Relaxed point defects in SrGd2O4 (Pnma)

Each is one defect in a periodic cell, named by the atoms that it adds and removes. Nearby atoms may have rearranged, and its site needn't be the most stable one. Unless it was free, the lattice is the bulk crystal's, which may come from another functional.

One interstitial Fe atom (FeGd24O48Sr12, net moment 2 μB), relaxed in r2SCAN with the lattice free:
85
Lattice="10.185 0 -0.029 10.185 10.4445 -0.029 20.3359 0 12.0992" pbc="T T T"
O 3.772 2.611 0.227
O 13.957 6.087 0.198
O 13.964 9.571 0.241
O 10.964 2.604 0.903
O 10.964 6.093 0.903
O 10.957 9.571 0.905
Gd 19.584 7.837 1.238
Gd 9.399 0.86 1.267
Gd 5.843 2.628 1.304
Gd 9.405 4.349 1.316
Gd 16.028 6.07 1.275
Gd 16.047 9.571 1.329
Sr 12.748 0.874 1.77
Sr 12.765 4.349 1.768
Sr 12.748 7.823 1.77
O 8.021 2.641 2.049
O 18.206 6.056 2.02
O 18.232 9.571 1.955
O 15.482 0.894 2.629
O 15.374 4.349 2.572
O 15.482 7.803 2.629
O 10.284 0.887 3.401
O 10.266 4.349 3.439
O 20.469 7.81 3.372
O 13.095 2.603 3.848
O 13.095 6.094 3.848
O 23.311 9.571 3.796
Sr 17.852 1.161 3.966
Sr 17.852 7.536 3.966
Sr 17.848 4.349 4.258
Gd 21.174 9.571 4.591
Gd 14.446 0.903 4.691
Gd 10.958 2.609 4.706
Gd 14.453 4.349 4.687
Gd 21.143 6.089 4.677
Gd 24.631 7.795 4.662
O 16.009 2.648 5.076
O 16.009 6.049 5.076
O 26.038 9.571 5.078
Fe 27.753 9.571 5.547
O 19.048 2.648 5.774
O 19.048 6.05 5.774
O 19.3 9.571 5.876
O 21.68 4.349 6.248
O 21.664 7.819 6.233
O 11.478 0.878 6.262
O 14.484 0.883 7.014
O 24.712 4.349 6.965
O 24.669 7.815 6.985
Gd 19.512 0.89 7.41
Gd 16.089 2.593 7.398
Gd 19.593 4.349 7.389
Gd 26.274 6.105 7.369
Gd 29.697 7.807 7.381
Gd 26.113 9.571 7.566
Sr 22.885 2.604 7.827
Sr 22.885 6.093 7.827
Sr 22.754 9.571 7.779
O 27.617 4.349 8.175
O 17.421 0.906 8.404
O 27.606 7.792 8.375
O 20.261 2.61 8.628
O 30.446 6.088 8.599
O 30.437 9.571 8.594
O 25.279 2.605 9.448
O 25.279 6.092 9.448
O 35.506 9.571 9.571
O 22.508 0.865 9.915
O 22.507 4.349 9.905
O 32.693 7.833 9.886
Sr 27.948 2.604 10.287
Sr 27.948 6.094 10.287
Sr 27.954 9.571 10.33
Gd 21.162 2.613 10.722
Gd 24.651 4.349 10.692
Gd 31.347 6.084 10.693
Gd 34.825 7.81 10.731
Gd 31.352 9.571 10.682
Gd 24.64 0.887 10.76
O 19.604 0.869 11.124
O 29.784 4.349 11.104
O 29.789 7.829 11.095
O 26.701 4.349 11.822
O 36.899 7.812 11.839
O 26.714 0.886 11.868
